Relaxed structures: amorphous SiO2/HfO2 with an oxide layer of 75% Te and 25% Ti

Each slab has the added oxide between SiO2 below and HfO2 above. Learned potentials melted, quenched and relaxed it. DFT then relaxed only its middle, for up to 12 steps.

A slab (Hf24O112Si24Te6Ti2), relaxed in r2SCAN:
168
Lattice="10.5 0 0 0 10.5 0 0 0 30" pbc="T T F"
O 4.976 3.59 5.398
O 7.311 4.863 5.45
O 5.118 6.359 5.458
O 6.064 8.851 5.51
O 5.819 0.955 5.599
O 8.28 0.032 5.731
O 8.697 2.614 5.704
O 0.345 1.408 5.777
O 3.318 1.573 5.876
Si 5.746 4.946 5.915
O 3.46 8.271 6.113
Si 6.719 10.214 6.135
Si 4.845 2.131 6.15
O 9.864 5.05 6.207
Si 5.002 7.804 6.188
Si 9.296 1.217 6.28
Si 8.514 4.124 6.262
Si 1.825 1.175 6.454
O 1.703 10.051 6.46
O 1.164 7.209 6.665
Si 2.095 8.552 6.94
Si 0.31 5.913 7.239
O 5.679 4.941 7.547
O 1.847 2.175 7.742
O 5.481 2.404 7.66
O 7.958 3.794 7.758
O 5.318 7.782 7.788
O 6.62 9.999 7.772
O 9.252 0.925 7.91
O 1.253 4.799 7.972
Si 6.4 3.652 8.231
O 9.771 6.56 8.265
O 2.117 8.838 8.539
Si 1.799 3.466 8.721
Si 5.643 9.071 8.721
O 8.858 8.914 8.939
O 4.357 10.012 9.039
Si 9.023 0.012 9.243
Si 9.111 7.399 9.441
O 3.126 4.117 9.561
Si 2.906 9.658 9.7
O 6.428 3.479 9.81
O 7.74 6.572 9.756
O 0.882 2.846 9.94
O 7.733 0.4 10.134
O 2.323 0.625 10.057
O 5.117 5.901 10.129
O 6.077 8.453 10.15
O 10.281 0.362 10.2
Si 6.34 6.88 10.502
Si 0.987 1.364 10.628
O 10.039 7.53 10.733
Si 3.985 4.887 10.753
O 5.381 1.175 10.995
O 2.687 8.675 10.969
Si 5.876 2.749 11.143
Si 6.894 0.685 11.476
O 4.73 3.74 11.666
Ti 1.052 8.006 11.676
O 3.237 5.848 11.826
O 7.207 2.256 12.001
O 6.6 6.751 12.117
O 1.098 1.48 12.249
O 7.063 10.06 12.614
O 0.668 9.314 12.713
O 1.001 6.522 12.76
Te 2.37 0.241 13.242
Si 2.336 5.747 13.2
Te 7.919 7.558 13.222
O 2.28 4.171 13.435
O 4.38 9.991 14.032
O 3.117 1.813 14.067
O 8.182 5.944 14.175
Te 8.885 0.75 14.302
O 6.673 8.148 14.445
Ti 6.015 9.952 14.417
Si 2.411 3.134 14.658
O 2.686 6.398 14.676
O 7.114 1.04 14.762
O 1.497 10.426 14.916
O 9.274 9.552 15.126
O 0.925 2.945 15.195
Si 8.903 5.772 15.64
O 10.292 6.571 15.635
O 3.401 3.685 15.849
O 9.498 1.311 16.005
O 8.92 4.21 16.003
Hf 1.633 6.497 16.337
O 5.967 9.87 16.329
O 5.527 5.233 16.369
Hf 0.363 10.152 16.444
Hf 10.344 3.057 16.839
O 7.959 6.426 16.85
Si 4.151 4.554 16.97
O 1.479 8.422 17.117
O 0.955 4.745 17.24
O 1.128 1.325 17.335
O 3.16 5.707 17.597
Te 6.727 8.902 17.694
Te 6.853 5.123 17.784
O 4.767 3.709 18.237
O 8.669 2.438 18.292
O 8.085 10.138 18.285
Te 7.061 1.549 18.766
O 5.954 6.453 18.771
O 5.476 9.767 18.799
O 0.116 9.99 18.769
O 0.23 3.178 19.01
O 0.707 6.626 19.103
Hf 1.631 4.718 19.241
Hf 1.553 8.507 19.205
Hf 1.362 1.377 19.308
O 2.688 2.799 19.642
O 2.57 10.339 19.713
O 8.551 5.067 19.764
O 6.81 3.114 19.851
O 3.328 7.981 19.865
O 8.421 8.138 20.114
Hf 9.126 3.208 20.323
Hf 4.617 3.302 20.287
O 3.278 5.119 20.299
Hf 9.267 9.912 20.316
O 8.037 1.069 20.388
Hf 4.706 6.568 20.399
Hf 9.612 6.588 20.44
Hf 4.393 9.889 20.434
O 5.082 1.299 20.748
O 0.085 1.299 20.865
O 0.302 4.776 20.927
O 0.361 8.452 20.904
O 5.658 4.888 21.017
O 5.576 8.324 21.012
O 4.3 6.577 22.548
O 9.547 6.582 22.548
O 4.298 10.094 22.545
O 9.546 10.092 22.544
O 4.298 3.084 22.553
O 9.549 3.08 22.552
O 6.823 3.079 22.742
O 1.57 6.579 22.745
O 6.822 6.575 22.749
O 1.571 10.084 22.742
O 6.82 10.079 22.745
O 1.573 3.082 22.752
Hf 0.455 1.332 23.037
Hf 5.704 1.329 23.034
Hf 0.457 4.829 23.04
Hf 5.705 4.826 23.039
Hf 0.458 8.332 23.032
Hf 5.71 8.328 23.035
Hf 3.041 3.081 24.139
Hf 8.288 3.077 24.135
Hf 3.043 6.579 24.131
Hf 8.293 6.576 24.134
Hf 3.042 10.084 24.129
Hf 8.293 10.081 24.131
O 4.331 1.332 24.508
O 9.58 1.329 24.509
O 4.333 4.831 24.512
O 9.58 4.831 24.508
O 4.335 8.333 24.501
O 9.585 8.333 24.501
O 1.889 1.329 24.563
O 7.138 1.329 24.56
O 1.892 4.833 24.566
O 7.141 4.825 24.564
O 1.896 8.332 24.554
O 7.146 8.327 24.56

A slab (Hf24O112Si24Te6Ti2), relaxed in r2SCAN:
168
Lattice="10.5 0 0 0 10.5 0 0 0 31" pbc="T T F"
O 4.485 0.013 5.399
O 4.401 7.62 5.462
O 4.502 2.638 5.945
O 2.312 8.982 6.039
Si 3.951 9.093 5.998
O 3.802 5.15 6.141
Si 5.057 1.201 6.396
O 6.688 1.162 6.561
Si 4.222 6.594 6.742
O 2.048 3.235 6.773
Si 3.596 3.694 6.79
O 0.42 6.954 7.176
Si 1.615 8.083 7.248
O 8.996 0.065 7.448
O 10.227 4.294 7.399
O 5.656 6.439 7.485
O 4.698 9.013 7.462
O 8.428 6.353 7.674
O 2.917 7.122 7.657
Si 7.608 0.792 7.877
O 4.47 0.941 7.913
Si 0.862 3.185 7.874
Si 9.959 5.845 7.915
O 0.916 9.347 8.049
O 0.477 1.61 8.056
Si 10.395 0.1 8.31
O 4.059 3.789 8.337
Si 6.963 6.134 8.377
Si 5.059 10.08 8.609
O 8.03 2.126 8.748
O 6.933 4.547 8.667
O 6.671 10.283 8.776
O 1.39 3.783 9.3
Si 7.193 3.239 9.547
O 10.216 5.784 9.521
Si 4.239 3.034 9.771
O 6.987 7.032 9.772
O 9.964 0.038 9.862
O 5.778 2.555 9.881
O 4.355 9.442 9.892
O 3.438 1.668 10.199
Si 0.623 4.739 10.395
O 7.939 3.741 10.87
O 8.025 9.26 10.945
O 3.969 4.059 11.009
Si 9.016 0.014 11.161
O 1.628 5.695 11.244
Si 7.27 7.852 11.184
O 10.338 3.741 11.358
Si 4.409 8.889 11.41
O 1.671 0.38 11.522
O 8.497 1.488 11.559
O 0.991 8.29 11.569
Si 3.131 1.022 11.655
O 3.417 7.655 11.742
O 5.834 8.316 11.794
Si 1.932 7.049 12.037
Si 9.029 3.027 12.081
O 4.055 10.268 12.23
O 7.87 6.887 12.355
Si 0.953 9.703 12.351
Te 6.682 4.97 12.481
O 9.907 10.08 12.457
Si 4.081 3.584 12.583
O 3.255 2.192 12.76
O 5.662 3.301 12.93
O 8.212 4.091 13.178
O 9.926 2.402 13.397
O 3.644 4.74 13.572
O 1.722 6.972 13.648
O 1.538 9.696 13.873
O 0.948 4.502 14.122
O 7.899 9.063 14.114
O 6.316 5.744 14.216
Si 0.208 3.111 14.607
O 9.706 6.817 14.616
O 7.488 1.306 14.689
Hf 7.743 7.146 14.76
Te 8.903 10.476 14.811
Te 3.015 9.251 15.006
Te 0.891 6.116 15.158
O 1.105 2.071 15.393
Ti 4.118 5.025 15.389
O 3.247 0.484 15.616
Te 5.801 1.315 15.693
O 9.721 3.8 15.737
O 3.127 6.375 15.718
O 5.737 10.001 15.988
O 1.755 8.764 16.329
O 3.288 3.601 16.385
O 6.785 7.887 16.364
Te 8.017 3.835 16.51
O 7.998 5.715 16.544
O 8.708 10.014 16.592
O 5.364 5.132 16.763
Hf 2.29 1.748 17.017
O 6.637 1.485 17.354
Ti 7.048 9.62 17.59
Hf 6.552 6.564 17.913
Si 1.874 8.93 18.017
O 10.356 5.673 18.145
O 0.693 1.915 18.212
O 8.767 3.343 18.154
O 2.566 10.406 18.216
Hf 4.174 4.137 18.308
O 3.771 2.127 18.411
O 0.327 8.94 18.495
O 2.834 7.838 18.625
O 7.743 8.197 18.674
O 6.101 3.702 18.81
O 2.255 4.769 18.795
O 5.624 9.617 18.844
O 8.07 0.238 18.906
Hf 0.379 3.894 19.099
O 4.936 6.199 19.061
Hf 10.152 0.209 19.404
O 7.629 5.823 19.43
Hf 7.438 2.253 19.483
Hf 9.616 6.782 19.553
Hf 4.152 0.443 19.707
Hf 2.86 6.463 20.077
O 6.134 0.92 20.431
O 9.37 1.936 20.358
O 9.843 4.872 20.483
O 4.06 4.535 20.561
Hf 6.103 5.06 20.61
O 0.969 6.976 20.554
Hf 7.092 9.451 20.556
O 9.147 9.39 20.731
O 1.362 3.139 20.789
O 0.953 0.215 20.87
O 6.846 3.261 21.12
O 3.996 1.88 21.181
O 3.626 9.837 21.198
O 6.685 7.753 21.353
O 9.231 6.986 21.639
O 3.571 7.036 21.8
Hf 0.263 1.833 22.016
Hf 3.004 3.476 22.079
Hf 5.7 1.769 22.396
Hf 10.431 5.346 22.408
Hf 10.287 8.721 22.427
O 6.378 5.475 22.509
O 6.495 10.2 22.553
O 1.95 5.07 22.698
Hf 2.854 10.479 22.933
O 10.044 3.404 22.979
Hf 7.716 7.022 23.014
O 10.002 0.236 23.075
O 2.102 1.907 23.105
O 4.736 3.531 23.207
O 1.568 9.034 23.236
O 7.524 2.111 23.27
O 0.482 6.945 23.484
Hf 2.573 7.103 23.488
O 8.658 8.702 23.631
O 8.78 5.444 23.72
O 4.57 0.722 23.756
Hf 8.292 0.36 24.191
Hf 5.377 5.244 24.23
O 3.69 8.836 24.188
Hf 5.61 9.287 24.17
O 6.175 7.315 24.34
Hf 8.416 3.487 24.405
O 3.623 5.976 24.732
O 6.762 4.246 25.204
O 9.014 1.831 25.309
O 6.85 10.168 25.36

A slab (Hf24O112Si24Te6Ti2), relaxed in r2SCAN:
168
Lattice="10.5 0 0 0 10.5 0 0 0 30" pbc="T T F"
O 0.985 2.749 5.318
O 1.237 5.369 5.444
O 4.037 5.784 5.516
O 2.121 0.061 5.692
O 10.129 0.573 5.693
O 2.299 7.861 5.67
O 9.185 4.072 5.9
Si 1.067 1.28 6.027
Si 0.334 4.105 6.015
O 6.572 4.59 6.003
Si 2.515 6.272 5.992
O 8.583 8.67 5.997
O 7.373 2.01 6.08
O 6.233 7.219 6.064
Si 5.492 5.781 6.329
Si 7.741 3.559 6.531
O 6.373 9.893 6.537
Si 1.964 9.177 6.567
Si 9.562 9.841 6.605
Si 7.108 8.425 6.696
Si 7.122 0.737 7.095
O 0.416 9.106 7.117
O 8.574 0.166 7.622
O 1.441 1.63 7.596
O 0.587 4.054 7.616
O 2.531 6.176 7.61
O 5.068 5.57 7.89
O 2.905 9.26 7.893
O 7.752 3.458 8.187
O 3.155 3.699 8.16
Si 1.657 3.068 8.332
O 7.347 8.009 8.256
O 6.284 1.317 8.351
Si 3.575 5.255 8.444
Si 6.772 2.612 9.176
Si 2.707 9.436 9.509
Si 7.95 7.632 9.728
O 9.548 7.878 9.735
O 2.333 0.449 9.913
O 1.409 2.88 9.905
O 5.451 3.247 9.922
O 3.617 5.752 9.943
O 1.465 8.538 9.97
O 7.789 6.06 10.22
O 7.794 2.138 10.311
O 3.977 8.97 10.444
Si 0.09 8.513 10.796
Si 1.978 1.701 10.86
O 7.345 8.535 10.942
O 9.991 9.93 11.285
Si 4.792 2.998 11.415
O 3.431 2.11 11.495
Si 3.336 5.607 11.507
O 1.755 5.286 11.602
Si 8.081 5.554 11.758
Si 7.551 2.463 11.862
O 0.856 1.464 11.985
O 4.339 4.436 12.041
Si 4.058 8.566 12.029
O 7.568 4.063 12.077
O 9.653 5.393 12.122
O 0.424 7.594 12.102
O 5.956 2.153 12.213
O 3.632 7.016 12.239
Si 10.047 0.58 12.44
O 8.672 1.521 12.534
Si 0.591 6.021 12.458
Si 7.085 8.243 12.546
O 7.3 6.616 12.71
O 5.521 8.728 12.704
O 3.054 9.559 12.897
O 7.958 8.98 13.659
O 10.181 10.474 13.897
O 1.173 5.678 13.953
Te 3.566 0.42 14.197
O 2.014 1.301 14.572
O 7.037 2.681 14.847
Te 7.101 0.796 14.855
O 9.826 2.688 14.884
O 9.833 7.23 14.909
Ti 9.25 8.984 15.269
Te 8.584 3.914 15.524
Hf 0.306 1.088 15.736
Te 0.765 6.338 15.693
O 3.552 9.828 15.69
O 8.605 0.501 16.005
O 0.224 9.567 16.153
O 6.142 0.085 16.3
O 10.323 4.926 16.382
O 8.082 8.522 16.577
Te 5.35 6.251 17
O 4.345 4.701 17.076
O 8.113 3.264 17.154
O 0.827 2.057 17.308
O 4.009 7.501 17.273
Ti 4.392 10.418 17.328
O 4.266 1.64 17.389
Hf 7.668 9.903 18.015
O 5.696 9.396 18.49
O 3.151 9.848 18.647
Hf 4.074 3.32 18.653
O 2.269 4.388 18.746
O 9.634 9.557 18.684
O 6.784 1.168 18.752
O 5.815 6.555 18.84
Te 0.712 8.37 18.869
O 6.061 3.842 19.006
O 9.515 1.583 19.116
O 9.605 4.151 19.061
Hf 0.751 2.864 19.151
Hf 7.876 2.889 19.202
O 2.627 1.992 19.322
Hf 4.286 8.097 19.435
O 2.38 7.306 19.648
O 10.259 7.121 19.878
O 7.737 9.633 20.158
O 0.99 9.553 20.36
Hf 9.539 0.22 20.512
Hf 2.751 0.426 20.503
O 4.193 4.31 20.506
Hf 2.552 5.43 20.489
Hf 6.1 0.295 20.552
Hf 6.107 5.329 20.566
Hf 9.402 5.425 20.595
O 7.779 4.16 20.82
O 4.407 9.533 20.824
O 0.808 4.615 20.928
O 0.8 1.548 20.971
O 4.476 1.556 20.974
O 7.735 6.65 21.013
O 4.456 6.785 21.012
O 7.821 1.536 21.059
O 2.585 0.397 22.661
O 6.094 0.401 22.659
O 9.595 0.4 22.654
O 2.583 5.649 22.663
O 6.092 5.654 22.659
O 9.59 5.653 22.665
O 6.097 8.177 22.849
O 2.588 2.921 22.861
O 6.09 2.925 22.851
O 9.589 2.928 22.852
O 2.598 8.174 22.858
O 9.6 8.175 22.857
Hf 0.837 1.807 23.144
Hf 4.34 1.81 23.146
Hf 7.842 1.81 23.14
Hf 4.347 7.061 23.144
Hf 7.846 7.06 23.145
Hf 0.847 7.058 23.151
Hf 2.589 4.393 24.246
Hf 6.092 4.395 24.24
Hf 9.589 4.394 24.246
Hf 2.598 9.643 24.246
Hf 6.099 9.643 24.241
Hf 9.6 9.646 24.242
O 0.841 0.432 24.616
O 4.343 0.434 24.614
O 7.851 0.434 24.61
O 0.841 5.682 24.623
O 4.339 5.685 24.612
O 7.838 5.686 24.618
O 0.835 3.241 24.673
O 4.343 3.245 24.671
O 7.838 3.244 24.669
O 0.851 8.49 24.678
O 4.353 8.493 24.673
O 7.846 8.493 24.671

A slab (Hf24O112Si24Te6Ti2), relaxed in r2SCAN:
168
Lattice="10.5 0 0 0 10.5 0 0 0 30" pbc="T T F"
O 5.09 1.649 5.435
O 3.092 10.142 5.418
O 2.459 2.173 5.451
O 7.808 2.2 5.7
O 2.63 7.328 5.725
Si 3.602 1.123 5.921
O 10.441 2.784 6.015
O 6.095 4.151 5.962
O 2.141 4.635 6.109
O 9.418 0.23 6.179
Si 6.279 2.517 6.152
O 0.182 6.115 6.171
Si 1.507 3.139 6.348
Si 3.26 8.761 6.268
Si 9.194 1.832 6.477
Si 1.749 6.162 6.501
O 4.846 8.746 6.492
O 8.343 5.433 6.608
O 9.32 8.074 6.735
O 6.265 6.781 6.907
Si 6.777 5.261 6.952
O 7.219 9.412 7.03
Si 9.443 6.507 7.107
Si 8.832 9.543 7.131
Si 6.088 8.315 7.398
O 3.617 1.126 7.551
O 2.619 8.9 7.746
O 6.202 2.205 7.751
O 1.699 2.822 7.942
O 8.988 1.961 8.101
O 1.749 6.509 8.108
O 6.53 4.688 8.452
Si 3.077 2.262 8.579
O 9.324 9.931 8.63
O 4.138 3.494 8.679
O 9.465 6.393 8.738
Si 5.746 3.326 8.829
Si 2.61 7.685 8.82
O 5.972 8.357 9.03
O 3.969 6.852 9.134
Si 9.274 0.906 9.355
O 2.805 1.537 9.97
O 1.796 8.368 10.006
O 0.137 1.343 10.143
Si 5.093 7.558 10.095
O 5.999 2.804 10.33
Si 9.731 6.046 10.294
O 8.148 0.757 10.534
O 0.401 5.019 10.639
O 6.04 6.539 10.874
Te 1.402 2.482 11.031
O 8.371 5.521 11.086
O 10.095 7.434 11.097
O 4.318 8.426 11.208
Si 0.972 8.213 11.363
Si 5.545 2.244 11.783
O 4.692 0.855 11.899
Si 7.159 6.123 11.966
O 0.544 9.639 11.967
Si 7.932 0.727 12.151
O 10.45 3.029 12.41
O 2.05 7.534 12.389
O 2.064 1.369 12.462
O 6.948 1.942 12.546
O 4.508 3.236 12.498
Si 3.556 8.168 12.636
Te 4.358 5.193 12.8
O 7.307 9.823 12.75
O 9.337 0.862 12.927
Te 0.171 4.824 12.894
O 6.331 5.11 12.945
O 7.73 7.278 12.932
Si 3.479 0.71 12.974
O 2.05 4.681 13.197
O 3.31 9.62 13.28
Si 10.367 10.2 13.31
O 4.398 7.141 13.541
Si 7.876 8.658 13.738
O 9.462 8.991 14.021
O 0.847 0.009 14.531
O 3.816 1.268 14.482
O 10.293 4.337 14.742
O 4.215 4.67 14.661
Te 2.611 3.702 15.199
O 7.261 8.537 15.242
O 4.741 9.119 15.781
Ti 3.799 0.15 16.001
O 0.134 7.453 16.044
O 1.896 5.158 16.149
Hf 0.418 9.396 16.112
O 8.298 5.494 16.221
Hf 10.415 5.567 16.301
Te 6.646 4.79 16.647
Ti 6.076 8.286 16.599
O 5.795 6.481 16.701
O 3.523 3.103 16.783
O 2.258 9.956 16.784
O 9.555 10.345 17.069
O 4.43 0.605 17.574
O 10.077 5.341 18.325
O 6.917 8.762 18.272
O 7.041 4.616 18.489
O 4.387 8.268 18.547
O 7.308 1.244 18.619
Hf 3.209 3.262 18.745
O 4.459 4.995 18.712
O 1.848 8.286 18.733
Hf 8.459 10.175 18.714
O 2.147 1.415 18.796
O 2.015 4.896 18.804
Hf 3.133 10.016 18.833
O 9.514 8.274 18.907
Te 8.638 6.565 19.026
Hf 3.269 6.613 19.159
O 4.781 2.846 19.914
O 10.108 3.037 19.962
O 10.042 10.393 20.005
Hf 5.789 8.476 20.137
Hf 6.172 1.4 20.197
Hf 0.581 4.74 20.193
Hf 5.87 4.742 20.189
O 4.745 10.252 20.151
Hf 0.758 1.492 20.263
Hf 0.591 8.427 20.255
O 9.854 6.458 20.536
O 7.214 6.609 20.546
O 4.71 6.695 20.542
O 7.282 9.996 20.648
O 2.072 3.186 20.706
O 1.928 6.676 20.705
O 1.997 10.033 20.658
O 7.125 3.162 20.772
O 0.834 1.373 22.329
O 6.083 1.368 22.34
O 0.829 4.869 22.329
O 6.079 4.863 22.343
O 0.831 8.37 22.331
O 6.08 8.359 22.342
O 3.363 1.368 22.524
O 8.611 1.366 22.534
O 3.359 4.872 22.527
O 8.606 4.863 22.542
O 3.36 8.37 22.526
O 8.609 8.365 22.537
Hf 2.245 3.119 22.808
Hf 7.494 3.113 22.829
Hf 2.244 6.62 22.81
Hf 7.494 6.614 22.829
Hf 2.246 10.12 22.811
Hf 7.498 10.115 22.824
Hf 4.829 1.366 23.921
Hf 10.087 1.367 23.919
Hf 4.828 4.867 23.923
Hf 10.086 4.864 23.921
Hf 4.828 8.366 23.923
Hf 10.085 8.366 23.921
O 0.882 3.119 24.286
O 3.682 3.119 24.337
O 6.124 3.113 24.301
O 0.88 6.617 24.287
O 3.682 6.62 24.342
O 6.125 6.612 24.301
O 0.88 10.122 24.285
O 3.681 10.118 24.345
O 6.124 10.116 24.292
O 8.939 3.113 24.354
O 8.94 6.617 24.351
O 8.938 10.118 24.351

A slab (Hf24O112Si24Te6Ti2), relaxed in r2SCAN:
168
Lattice="10.5 0 0 0 10.5 0 0 0 30" pbc="T T F"
O 4.387 8.602 5.358
O 2.157 7.042 5.498
O 7.006 9.18 5.523
O 1.742 9.541 5.576
O 4.971 0.527 5.768
O 9.665 8.575 5.785
Si 2.89 8.423 5.933
Si 5.517 9.542 6.075
O 5.868 2.868 6.212
O 2.182 4.626 6.237
O 10.315 5.756 6.178
O 10.125 0.453 6.306
O 7.888 6.806 6.282
O 8.047 4.34 6.382
Si 8.16 8.385 6.357
Si 0.329 9.527 6.395
O 3.144 2.26 6.521
Si 1.388 6 6.475
Si 4.702 1.822 6.679
O 0.4 2.81 6.696
Si 8.85 5.644 6.846
Si 1.938 3.24 7
Si 7.188 3.207 7.104
Si 9.874 1.693 7.277
O 8.286 2.009 7.26
O 3.113 8.473 7.55
O 5.635 9.435 7.688
O 0.643 9.047 7.933
O 1.496 6.551 8.007
O 8.072 8.752 7.951
O 4.987 1.571 8.272
O 8.966 5.626 8.47
Si 1.843 8.073 8.474
O 1.97 3.516 8.585
O 6.578 3.609 8.574
O 10.328 1.296 8.762
Si 6.776 9.222 8.815
Te 3.673 0.803 9.467
O 9.484 3.454 9.827
O 5.229 5.558 9.807
O 6.341 7.957 9.807
Si 9.111 5.016 9.947
O 7.369 10.334 9.874
Si 6.283 4.333 9.952
O 2.039 8.523 9.962
Si 10.103 2.013 10.185
Si 2.124 3.332 10.209
O 3.503 2.498 10.355
O 4.862 10.465 10.493
O 7.63 5.011 10.568
Si 5.503 6.897 10.717
O 1.042 2.294 10.828
O 10.193 5.836 10.812
O 5.788 3.159 10.907
O 2.027 4.698 11.063
O 9.261 1.091 11.161
O 4.134 7.594 11.161
Si 7.888 0.266 11.365
Si 2.704 8.259 11.407
Si 0.967 5.705 11.826
O 1.717 7.134 12.03
O 6.048 6.307 12.14
O 6.951 1.27 12.236
O 2.829 9.672 12.167
Si 5.816 2.437 12.333
O 8.216 9.506 12.352
O 4.486 1.611 12.817
Te 4.559 10.121 13.23
O 6.17 3.723 13.319
O 0.477 5.32 13.314
Si 6.637 5.325 13.299
O 8.238 5.463 13.278
Si 8.32 9.094 13.927
O 9.283 7.821 14.25
O 6.793 8.571 14.34
Ti 9.585 5.93 14.458
O 3.479 9.198 14.544
O 6.032 5.941 14.709
O 8.611 10.371 14.867
O 5.176 0.344 14.992
Te 1.997 7.293 14.995
O 3.9 2.873 15.267
O 3.188 5.874 15.267
O 10.197 1.672 15.834
Ti 5.38 2.122 15.768
O 8.724 5.099 15.788
Te 6.719 7.346 15.819
O 7.506 2.152 15.859
Si 8.697 1.009 16.043
O 0.587 6.405 15.972
O 2.236 0.704 16.366
O 5.095 7.88 16.483
Hf 3.745 9.917 16.491
O 1.66 3.544 16.571
Hf 3.529 4.39 16.603
O 2.247 8.251 16.609
O 5.629 3.893 16.663
Hf 7.682 3.994 17.105
Te 1.034 1.88 17.221
O 4.862 1.153 17.282
O 8.564 0.396 17.534
O 3.252 6.032 18.106
Hf 1.214 6.787 18.087
O 9.14 2.958 18.16
O 7.342 5.52 18.332
O 3.927 9.135 18.331
O 10.087 5.662 18.43
O 3.451 3.48 18.545
O 6.951 8.036 18.463
O 10.427 8.266 18.525
O 6.704 3.071 18.823
Hf 5.09 7.514 18.831
Hf 4.903 2.204 19.073
Hf 8.654 7.22 19.127
O 1.802 0.121 19.291
Te 8.373 1.548 19.301
O 10.035 1.014 19.864
O 5.127 5.798 19.96
O 1.502 5.92 19.977
Hf 3.211 4.788 20.139
Hf 0.168 9.615 20.13
O 4.685 0.759 20.238
Hf 10.35 4.576 20.218
Hf 6.82 4.655 20.22
Hf 3.355 9.814 20.215
O 8.614 3.236 20.618
O 1.555 3.492 20.607
O 8.577 5.806 20.561
O 4.833 8.353 20.575
O 8.886 8.556 20.572
O 5.029 3.45 20.698
O 1.725 8.52 20.723
O 3.358 4.527 22.313
O 6.86 4.524 22.312
O 10.358 4.527 22.312
O 3.365 9.773 22.308
O 6.859 9.776 22.311
O 10.366 9.778 22.308
O 3.361 1.999 22.499
O 6.856 1.998 22.503
O 10.359 2.001 22.506
O 3.359 7.248 22.509
O 6.863 7.246 22.5
O 10.355 7.25 22.507
Hf 1.61 3.116 22.792
Hf 5.108 3.118 22.794
Hf 8.607 3.116 22.794
Hf 1.608 8.364 22.791
Hf 5.112 8.364 22.793
Hf 8.608 8.366 22.791
Hf 3.361 0.528 23.89
Hf 6.858 0.531 23.895
Hf 10.36 0.529 23.892
Hf 3.356 5.778 23.899
Hf 6.859 5.78 23.896
Hf 10.354 5.779 23.897
O 1.613 1.674 24.315
O 5.107 1.679 24.322
O 8.607 1.679 24.321
O 1.606 4.483 24.268
O 5.106 4.486 24.269
O 8.607 4.486 24.267
O 1.603 6.925 24.321
O 5.112 6.927 24.32
O 8.605 6.931 24.327
O 1.613 9.733 24.263
O 5.112 9.736 24.265
O 8.613 9.739 24.26
